Relaxed surfaces of AlGa3Au2 (P4/nmm)

Miller indices refer to the conventional cell with roughly a = 4.3 Å, c = 12.1 Å. A slab's termination, or an adsorbate's site, needn't be the most stable one. Unless it was free, the lattice is the bulk crystal's, which may come from another functional.

A (102) slab (6 Al, 12 Au and 18 Ga atoms), relaxed in r2SCAN:
36
Lattice="4.3055 0 0 0 14.8135 0 0 0 23.0185" pbc="T T F"
Ga 1.076 0.543 7.13
Ga 3.229 4.319 7.131
Ga 1.076 8.018 7.241
Al 3.229 11.727 7.447
Au 3.229 1.832 7.887
Au 1.076 5.534 7.952
Au 1.076 12.908 8.031
Au 3.229 9.274 8.06
Ga 1.076 3.052 8.776
Ga 3.229 6.758 8.85
Al 1.076 10.445 8.859
Ga 3.229 14.204 8.852
Ga 3.229 1.759 10.554
Ga 1.076 5.497 10.607
Al 3.229 9.179 10.638
Ga 1.076 12.896 10.676
Au 1.076 2.978 11.449
Au 1.076 10.349 11.462
Au 3.229 6.764 11.557
Au 3.229 14.135 11.57
Ga 3.229 4.217 12.343
Al 1.076 7.934 12.381
Ga 3.229 11.616 12.412
Ga 1.076 0.541 12.465
Ga 1.076 2.909 14.167
Al 3.229 6.668 14.16
Ga 1.076 10.356 14.168
Ga 3.229 14.061 14.243
Au 3.229 4.205 14.988
Au 1.076 7.839 14.959
Au 1.076 0.468 15.132
Au 3.229 11.579 15.067
Al 1.076 5.386 15.572
Ga 3.229 9.095 15.777
Ga 3.229 1.757 15.889
Ga 1.076 12.794 15.887

A (001) slab (4 Al, 8 Au and 12 Ga atoms), relaxed in r2SCAN with the first 10 atoms held:
24
Lattice="6.0889 0 0 0 6.0889 0 0 0 26.2736" pbc="T T F"
Ga 0 1.522 11.677
Ga 3.044 1.522 11.677
Ga 0 4.567 11.677
Ga 3.044 4.567 11.677
Au 1.522 0 13.231
Au 4.567 3.044 13.231
Al 0 1.522 14.656
Al 3.044 1.522 14.656
Al 0 4.567 14.656
Al 3.044 4.567 14.656
Au 1.522 0 7.824
Ga 3.228 1.706 8.596
Ga 5.905 1.706 8.596
Ga 3.228 4.383 8.596
Ga 5.905 4.383 8.596
Au 4.567 0 10.199
Au 1.522 3.044 10.199
Au 4.567 0 16.046
Au 1.522 3.044 16.046
Ga 0.187 1.335 17.689
Ga 2.857 1.335 17.689
Ga 0.187 4.754 17.689
Ga 2.857 4.754 17.689
Au 4.567 3.044 18.469

A (101) slab (6 Al, 12 Au and 18 Ga atoms), relaxed in r2SCAN:
36
Lattice="4.3055 0 0 0 12.7995 0 0 0 26.3607" pbc="T T F"
Ga 1.076 7.639 7.402
Au 3.229 9.085 7.873
Ga 3.229 3.896 8.178
Al 1.076 10.442 8.265
Au 1.076 5.289 8.578
Ga 1.076 0.226 8.857
Ga 3.229 6.713 9.088
Au 3.229 1.608 9.444
Ga 1.076 3.037 9.963
Al 3.229 9.684 10.31
Au 1.076 10.988 10.843
Ga 1.076 6.003 11.134
Ga 3.229 12.454 11.177
Au 3.229 7.475 11.665
Ga 3.229 2.335 12.051
Al 1.076 8.798 12.196
Au 1.076 3.75 12.543
Ga 3.229 5.177 13.03
Ga 1.076 11.732 13.33
Au 3.229 0.36 13.818
Al 3.229 8.112 14.164
Ga 1.076 1.775 14.31
Au 1.076 9.434 14.696
Ga 1.076 4.455 15.184
Ga 3.229 10.906 15.227
Au 3.229 5.922 15.518
Al 1.076 7.225 16.051
Ga 3.229 1.073 16.398
Au 1.076 2.501 16.917
Ga 1.076 10.196 17.273
Ga 3.229 3.884 17.503
Au 3.229 11.621 17.783
Al 3.229 6.467 18.095
Ga 1.076 0.214 18.182
Au 1.076 7.824 18.488
Ga 3.229 9.27 18.959

A (100) slab (6 Al, 12 Au and 18 Ga atoms), relaxed in r2SCAN:
36
Lattice="4.3055 0 0 0 12.0536 0 0 0 24.9838" pbc="T T F"
Ga 3.229 2.814 6.867
Al 3.229 0.228 7.08
Au 1.076 10.851 7.127
Au 1.076 4.319 7.176
Ga 3.229 9.405 7.199
Ga 3.229 5.731 7.253
Au 3.229 7.591 9.085
Ga 1.076 6.067 9.229
Ga 1.076 9.101 9.178
Al 1.076 0.072 9.302
Ga 1.076 2.947 9.335
Au 3.229 1.476 9.403
Ga 3.229 6.091 11.319
Au 1.076 4.578 11.42
Ga 3.229 9.015 11.379
Au 1.076 10.594 11.381
Ga 3.229 3.052 11.491
Al 3.229 12.027 11.471
Al 1.076 0.027 13.513
Ga 1.076 9.002 13.493
Au 3.229 1.46 13.603
Ga 1.076 3.038 13.605
Au 3.229 7.476 13.564
Ga 1.076 5.962 13.665
Ga 3.229 9.106 15.649
Au 1.076 10.577 15.581
Al 3.229 11.981 15.682
Ga 3.229 2.953 15.806
Ga 3.229 5.987 15.755
Au 1.076 4.463 15.899
Ga 1.076 6.323 17.731
Ga 1.076 2.649 17.785
Au 3.229 7.735 17.808
Au 3.229 1.203 17.856
Al 1.076 11.826 17.904
Ga 1.076 9.24 18.116
